Relaxed point defects in Th6Na6SrF30 (R-3)

Each is one defect in a periodic cell, named by the atoms that it adds and removes. Nearby atoms may have rearranged, and its site needn't be the most stable one. Unless it was free, the lattice is the bulk crystal's, which may come from another functional.

One Th vacancy (F60Na12Sr2Th11), relaxed in r2SCAN+rVV10:
85
Lattice="7.3008 4.2151 -6.5259 -7.3008 4.2151 -6.5259 0 16.8604 -6.5259" pbc="T T T"
Th -0.884 23.085 -17.993
F 0.691 21.347 -17.156
F 0.759 18.376 -16.172
F 3.628 22.342 -15.818
F 2.48 20.019 -14.816
Na 0.928 21.63 -14.832
Th -0.937 14.485 -14.731
Th -1.96 18.657 -14.696
Th 2.402 17.634 -14.53
F -1.015 20.643 -14.459
F 0.917 15.863 -14.208
F -3.597 20.251 -14.14
F 0.838 13.067 -13.997
F -4.061 17.765 -13.921
F -1.709 16.496 -13.683
F 0.26 18.381 -13.691
F -6.138 21.37 -13.541
F 4.19 18.953 -13.133
F 6.093 20.78 -12.802
F -6.084 18.874 -12.535
F 0.133 10.985 -12.361
F -0.844 14.4 -12.446
F 3.279 13.532 -12.332
F 2.202 17.341 -12.262
F -2.004 18.773 -12.343
F -4.726 15.558 -11.987
Na 3.776 15.695 -11.642
Sr -0.225 16.965 -11.649
Na -3.971 17.706 -11.6
Na -2.871 13.929 -11.523
Th -1.715 10.045 -11.371
Na 0.994 13.027 -11.411
Na 2.816 19.23 -11.125
F -2.465 7.756 -10.701
F 4.667 17.742 -10.667
F -0.001 8.456 -10.607
F -1.387 12.168 -10.635
F 1.097 15.236 -10.581
F -2.344 16.254 -10.592
F 0.323 19.116 -10.502
F -3.845 9.95 -10.36
F 2.795 11.523 -10.407
F 5.821 15.282 -10.366
F 5.183 10.01 -10.187
F -4.83 12.297 -10.033
F 5.635 12.492 -9.695
F 3.483 14.587 -9.675
F 2.229 17.534 -9.267
F -0.568 6.262 -9.216
F -4.9 7.629 -9.248
F -3.011 14.179 -9.179
F -1.552 10.062 -9.103
F -0.329 16.973 -9.085
F 1.025 13.139 -8.874
Na -1.15 12.377 -8.426
Na -2.798 5.458 -8.334
Th 1.6 15.273 -8.348
Th -2.528 16.434 -8.296
Na 4.014 7.444 -8.166
Na 2.601 11.527 -8.187
Sr -0.162 8.388 -8.053
Na -3.943 9.4 -8.135
F -0.753 14.759 -7.852
F 1.8 6.865 -7.619
F -2.407 7.709 -7.616
F 4.21 9.767 -7.617
F 5.697 5.939 -7.534
F 0.619 10.72 -7.5
F -3.429 11.787 -7.526
F -4.675 6.792 -6.725
F 3.669 4.966 -6.341
F -2.503 5.367 -6.122
F -0.938 12.577 -6.134
F 1.022 4.572 -5.933
F -1.274 9.417 -5.919
F -0.388 6.976 -5.827
F 4.019 7.457 -5.835
F 1.443 8.825 -5.832
Th 1.859 6.539 -5.299
Th -2.814 7.413 -5.334
Th 0.398 10.85 -5.207
Na -1.029 3.919 -5.146
F 0.606 5.94 -3.451
F -1.124 3.809 -2.291
Th 0.804 2.306 -1.651
